Relaxed crystal structures

Ba3Si4Te (Pnma), relaxed in r2SCAN:
{"group": "Pnma", "cell": {"a": 9.167, "b": 13.423, "c": 8.948}, "sites": [["Te", "4b", 0, 0, 0.5], ["Ba", "4c", 0.47, 0.25, 0.1124], ["Ba", "8d", 0.2939, 0.066, 0.7035], ["Si", "8d", 0.0933, 0.1592, 0.039], ["Si", "4c", 0.0366, 0.25, 0.8176], ["Si", "4c", 0.8686, 0.25, 0.0272]]}

Ba2Si2Te (Fd-3m), relaxed in r2SCAN:
{"group": "Fd-3m", "origin": 2, "cell": {"a": 14.928}, "sites": [["Te", "16d", 0.5, 0.5, 0.5], ["Ba", "32e", 0.2599, 0.2599, 0.2599], ["Si", "32e", 0.068, 0.068, 0.068]]}

Ca4SiTe2 (I-42d), relaxed in r2SCANh:
{"group": "I-42d", "cell": {"a": 9.256, "c": 9.548}, "sites": [["Te", "8d", 0.6086, 0.25, 0.125], ["Ca", "16e", 0.065, 0.8107, 0.2904], ["Si", "4a", 0, 0, 0]]}

Yb4SiTe2 (I-42d), relaxed in r2SCAN:
{"group": "I-42d", "cell": {"a": 9.07, "c": 9.312}, "sites": [["Te", "8d", 0.6125, 0.25, 0.125], ["Yb", "16e", 0.067, 0.8119, 0.2906], ["Si", "4a", 0, 0, 0]]}

Li2Ca2SiTe (Pmc21), relaxed in r2SCAN:
{"group": "Pmc2_1", "cell": {"a": 4.521, "b": 8.197, "c": 7.511}, "sites": [["Si", "2a", 0, 0.1522, 0.27], ["Te", "2b", 0.5, 0.3544, 0.7354], ["Ca", "2a", 0, 0.442, 0.0276], ["Ca", "2b", 0.5, 0.0503, 0.9978], ["Li", "2a", 0, 0.8408, 0.1349], ["Li", "2b", 0.5, 0.7017, 0.8383]]}

Li2Ca2SiTe (P21/c), relaxed in r2SCAN:
{"group": "P2_1/n", "cell": {"a": 9.016, "b": 8.161, "c": 7.52, "beta": 89.43}, "sites": [["Si", "4e", 0.1239, 0.3958, 0.2692], ["Te", "4e", 0.625, 0.4061, 0.2686], ["Ca", "4e", 0.1195, 0.687, 0.0168], ["Ca", "4e", 0.6296, 0.7129, 0.0019], ["Li", "4e", 0.1375, 0.0764, 0.1802], ["Li", "4e", 0.6135, 0.0657, 0.1283]]}

Li2Ca4SiTe3 (Pmmn), relaxed in r2SCAN:
{"group": "Pmmn", "origin": 2, "cell": {"a": 7.73, "b": 8.994, "c": 7.898}, "sites": [["Li", "4e", 0.25, 0.0104, 0.3256], ["Ca", "4c", 0, 0, 0], ["Ca", "4f", 0.0045, 0.25, 0.4688], ["Si", "2a", 0.25, 0.25, 0.1647], ["Te", "2b", 0.25, 0.75, 0.1762], ["Te", "4e", 0.25, 0.005, 0.6647]]}

Ca4SiTe2 (Pnma), relaxed in r2SCAN:
{"group": "Pnma", "cell": {"a": 12.712, "b": 4.414, "c": 15.657}, "sites": [["Si", "4c", 0.736, 0.25, 0.6477], ["Te", "4c", 0.432, 0.25, 0.099], ["Te", "4c", 0.3884, 0.25, 0.6055], ["Ca", "4c", 0.2446, 0.25, 0.2216], ["Ca", "4c", 0.1712, 0.25, 0.4712], ["Ca", "4c", 0.4706, 0.25, 0.7947], ["Ca", "4c", 0.4243, 0.25, 0.4044]]}

Ca4SiTe2 (Cc), relaxed in r2SCAN:
{"group": "Cc", "cell": {"a": 9.334, "b": 13.282, "c": 8.045, "beta": 124.95}, "sites": [["Ca", "4a", 0, 0.0039, 0], ["Ca", "4a", 0.0143, 0.4377, 0.8271], ["Ca", "4a", 0.0802, 0.2499, 0.2059], ["Ca", "4a", 0.2934, 0.1624, 0.8299], ["Si", "4a", 0.2816, 0.0684, 0.4652], ["Te", "4a", 0.227, 0.3759, 0.6038], ["Te", "4a", 0.4052, 0.3121, 0.2046]]}
